Relaxed surfaces of ZnBi2O4 (P4/ncc)

Miller indices refer to the conventional cell with roughly a = 8.6 Å, c = 5.8 Å. A slab's termination, or an adsorbate's site, needn't be the most stable one. Unless it was free, the lattice is the bulk crystal's, which may come from another functional.

A (001) slab (16 Bi, 32 O and 8 Zn atoms), relaxed in r2SCAN:
56
Lattice="8.6633 0 0 0 8.6633 0 0 0 25.3614" pbc="T T F"
Zn 2.166 2.166 7.145
O 2.786 0.319 7.521
O 0.319 1.546 7.521
O 4.013 2.786 7.521
O 1.546 4.013 7.521
Bi 4.716 0.645 8.243
Bi 8.279 3.686 8.243
Bi 3.686 4.716 8.243
Bi 0.645 8.279 8.243
O 5.681 4.676 9.281
O 8.319 5.681 9.281
O 4.676 7.314 9.281
O 7.314 8.319 9.281
Zn 6.497 6.497 9.354
Zn 2.166 2.166 10.064
O 1.175 0.413 10.185
O 3.919 1.175 10.185
O 0.413 3.156 10.185
O 3.156 3.919 10.185
Bi 7.851 0.612 11.187
Bi 5.144 3.72 11.187
Bi 0.612 5.144 11.187
Bi 3.72 7.851 11.187
O 7.406 4.752 12.104
O 4.752 5.589 12.104
O 8.243 7.406 12.104
O 5.589 8.243 12.104
Zn 6.497 6.497 12.3
Zn 2.166 2.166 13.061
O 3.074 0.42 13.257
O 0.42 1.257 13.257
O 3.912 3.074 13.257
O 1.257 3.912 13.257
Bi 4.944 0.812 14.175
Bi 8.051 3.52 14.175
Bi 3.52 4.944 14.175
Bi 0.812 8.051 14.175
O 5.507 4.745 15.177
O 8.25 5.507 15.177
O 4.745 7.488 15.177
O 7.488 8.25 15.177
Zn 6.497 6.497 15.298
Zn 2.166 2.166 16.007
O 1.349 0.344 16.08
O 3.988 1.349 16.08
O 0.344 2.982 16.08
O 2.982 3.988 16.08
Bi 8.018 0.384 17.118
Bi 4.977 3.947 17.118
Bi 0.384 4.977 17.118
Bi 3.947 8.018 17.118
O 7.118 4.651 17.84
O 4.651 5.877 17.84
O 8.344 7.118 17.84
O 5.877 8.344 17.84
Zn 6.497 6.497 18.216

A (100) slab (16 Bi, 32 O and 8 Zn atoms), relaxed in r2SCAN:
56
Lattice="5.835 0 0 0 8.6633 0 0 0 30.9326" pbc="T T F"
O 4.034 1.758 7.659
O 1.116 2.573 7.659
Bi 1.675 4.569 7.744
Bi 4.593 8.426 7.744
O 5.551 4.914 8.202
O 2.634 8.081 8.202
Zn 2.317 1.457 8.597
Zn 5.235 2.875 8.597
O 5.286 0.129 9.729
O 2.368 4.203 9.729
O 2.336 1.104 10.519
O 5.253 3.228 10.519
Bi 4.423 5.232 10.451
Bi 1.506 7.763 10.451
Bi 4.384 0.682 11.62
Bi 1.466 3.649 11.62
O 0.505 5.557 11.622
O 3.422 7.438 11.622
O 3.36 4.751 12.315
O 0.442 8.244 12.315
Zn 0.354 6.52 13.337
Zn 3.272 6.475 13.337
O 0.525 4.753 14.248
O 3.442 8.242 14.248
Bi 1.471 0.682 14.772
Bi 4.389 3.649 14.772
O 3.455 5.553 15.049
O 0.538 7.442 15.049
O 5.297 1.221 15.883
O 2.38 3.111 15.883
Bi 1.446 5.014 16.161
Bi 4.364 7.981 16.161
O 2.393 0.422 16.684
O 5.31 3.91 16.684
Zn 5.481 2.143 17.595
Zn 2.563 2.189 17.595
O 5.393 0.419 18.618
O 2.475 3.912 18.618
O 2.413 1.225 19.31
O 5.33 3.106 19.31
Bi 4.369 5.014 19.312
Bi 1.451 7.981 19.312
O 0.582 5.436 20.414
O 3.499 7.559 20.414
Bi 4.329 0.9 20.481
Bi 1.412 3.432 20.481
O 3.467 4.461 21.204
O 0.549 8.534 21.204
Zn 0.6 5.789 22.336
Zn 3.518 7.206 22.336
O 3.201 0.583 22.73
O 0.284 3.749 22.73
Bi 1.242 0.237 23.189
Bi 4.16 4.094 23.189
O 4.719 6.09 23.273
O 1.801 6.905 23.273

A (101) slab (24 Bi, 48 O and 12 Zn atoms), relaxed in r2SCAN:
84
Lattice="8.6633 0 0 0 10.4451 0 0 0 28.5823" pbc="T T F"
O 2.597 9.938 7.384
O 7.686 7.179 7.565
Bi 4.587 9.813 7.778
Bi 0.532 3.961 7.932
O 0.101 1.96 8.136
Zn 6.418 5.987 8.112
Zn 1.861 1.025 8.231
O 4.613 5.499 8.255
O 2.569 2.93 8.481
Bi 4.66 3.335 8.659
Bi 0.342 8.161 8.778
O 7.25 4.382 8.88
O 4.343 0.86 9.269
O 4.575 8.427 9.362
O 7.451 9.462 9.361
O 1.118 4.715 9.913
O 1.392 0.375 10.058
Bi 3.65 6.287 10.165
Zn 6.344 8.082 10.213
Bi 8.042 0.985 10.276
O 4.043 4.085 10.537
O 8.215 7.161 10.543
Zn 2.193 3.074 10.633
Bi 8 4.946 11.069
O 5.505 6.608 11.143
Bi 3.597 10.413 11.085
O 0.47 2.787 11.668
O 5.564 0.631 11.804
O 3.157 1.899 11.973
O 8.278 10.4 12.256
O 3.05 6.465 12.529
Bi 5.096 2.632 12.718
Bi 0.709 7.898 12.732
Zn 6.519 9.721 12.825
O 0.414 5.778 12.9
O 4.763 8.852 13.194
Zn 2.142 4.885 13.338
Bi 0.692 1.568 13.426
Bi 4.947 6.736 13.454
O 7.438 8.152 13.675
O 7.435 2.249 14.042
O 3.888 4.218 14.005
O 1.228 3.604 14.541
O 4.775 1.635 14.577
O 1.225 8.146 14.907
Bi 3.716 9.562 15.128
Zn 6.522 0.968 15.244
Bi 7.972 4.285 15.156
O 3.901 7.446 15.388
O 8.249 0.075 15.682
Zn 2.144 6.577 15.758
Bi 3.568 3.221 15.865
Bi 7.955 8.4 15.85
O 5.613 9.833 16.054
O 0.385 5.898 16.326
O 5.506 3.954 16.61
O 3.099 5.222 16.779
O 8.194 3.066 16.914
O 3.159 9.69 17.439
Bi 0.664 0.907 17.513
Bi 5.066 5.885 17.497
Zn 6.471 2.779 17.949
O 4.62 1.768 18.046
O 0.449 9.137 18.04
Bi 0.621 4.868 18.306
Zn 2.32 8.216 18.369
Bi 5.014 10.011 18.418
O 7.271 5.478 18.524
O 7.546 1.138 18.67
O 1.213 6.836 19.221
O 4.088 7.871 19.22
O 4.32 4.993 19.313
O 1.413 1.471 19.703
Bi 8.321 8.137 19.804
Bi 4.004 2.518 19.924
O 6.095 2.923 20.101
O 4.05 0.354 20.327
O 8.562 3.892 20.446
Zn 6.802 4.828 20.352
Zn 2.245 10.311 20.47
Bi 8.132 1.892 20.651
Bi 4.076 6.485 20.804
O 0.978 9.119 21.017
O 6.066 6.36 21.198

A (112) slab (32 Bi, 64 O and 16 Zn atoms), relaxed in r2SCAN:
112
Lattice="12.2518 0 0 0 13.5703 0 0 0 25.0482" pbc="T T F"
O 2.136 5.285 7.417
O 3.99 12.07 7.417
O 5.687 3.502 7.481
O 0.438 10.287 7.481
Bi 3.178 3.51 7.801
Bi 2.948 10.295 7.801
Zn 0.434 4.858 8.195
Zn 5.692 11.643 8.195
O 0.87 0.054 8.344
O 5.256 6.839 8.344
Bi 6.91 2.181 8.529
Bi 11.468 8.966 8.529
Bi 11.629 1.438 8.569
Zn 6.065 5.085 8.623
Bi 6.749 8.223 8.569
Zn 0.061 11.87 8.623
O 1.133 3.089 8.769
O 11.148 5.648 8.769
O 4.993 9.875 8.769
O 7.23 12.433 8.769
O 7.793 6.292 8.907
O 10.585 13.077 8.907
Bi 3.092 6.641 9.273
Bi 3.034 13.426 9.273
O 3.986 4.627 9.386
O 2.14 11.413 9.386
O 5.426 1.321 9.701
O 0.7 8.106 9.701
O 6.817 3.715 10.005
O 11.561 10.5 10.005
Bi 9.312 5.397 10.086
Bi 9.066 12.182 10.086
Zn 12.131 6.37 10.483
Zn 6.246 13.155 10.483
O 11.784 1.69 10.667
O 1.69 5.651 10.665
O 6.594 8.475 10.667
O 4.436 12.436 10.665
O 8.073 0.369 10.765
O 10.305 7.154 10.765
O 1.994 0.33 11.206
Bi 1.027 3.274 11.239
O 4.132 7.115 11.206
Bi 5.099 10.059 11.239
Bi 5.139 3.054 11.324
Bi 0.987 9.839 11.324
Zn 6.093 6.697 11.461
Zn 0.033 13.483 11.461
O 11.635 4.578 11.571
O 6.743 11.363 11.571
O 7.972 6.35 12.039
O 10.406 13.136 12.039
Bi 9.268 1.351 12.312
Bi 9.11 8.136 12.312
O 5.538 5.051 12.399
O 0.587 11.836 12.399
O 6.713 2.476 12.649
O 11.664 9.261 12.649
Bi 2.984 6.176 12.736
Bi 3.142 12.961 12.736
O 4.28 1.176 13.01
O 1.846 7.962 13.01
O 0.617 2.949 13.477
O 5.509 9.734 13.477
Zn 6.159 0.829 13.587
Zn 12.219 7.614 13.587
Bi 7.113 4.473 13.724
Bi 11.265 11.258 13.724
O 8.12 0.412 13.842
Bi 11.225 4.252 13.809
O 10.258 7.197 13.842
Bi 7.153 11.038 13.809
O 1.947 0.372 14.283
O 4.179 7.158 14.283
O 10.562 1.876 14.384
O 0.468 5.837 14.381
O 7.816 8.661 14.384
O 5.658 12.622 14.381
Zn 0.12 1.157 14.565
Zn 6.005 7.942 14.565
Bi 2.94 2.13 14.962
O 5.435 3.812 15.043
Bi 3.186 8.915 14.962
O 0.691 10.597 15.043
O 6.826 6.206 15.347
O 11.552 12.991 15.347
O 8.265 2.899 15.662
O 10.112 9.684 15.662
Bi 9.16 0.886 15.775
Bi 9.217 7.671 15.775
O 4.459 1.235 16.141
O 1.667 8.02 16.141
O 1.104 1.879 16.279
O 11.118 4.437 16.279
O 5.022 8.664 16.279
O 7.259 11.223 16.279
Zn 6.187 2.442 16.425
Zn 12.191 9.227 16.425
Bi 5.342 5.346 16.519
Bi 0.623 6.089 16.48
Bi 0.784 12.131 16.519
Bi 5.503 12.874 16.48
O 6.996 0.688 16.705
O 11.382 7.473 16.705
Zn 11.818 2.669 16.853
Zn 6.56 9.454 16.853
Bi 9.074 4.017 17.247
Bi 9.304 10.802 17.247
O 10.116 2.242 17.631
O 6.564 4.025 17.567
O 8.262 9.027 17.631
O 11.813 10.81 17.567
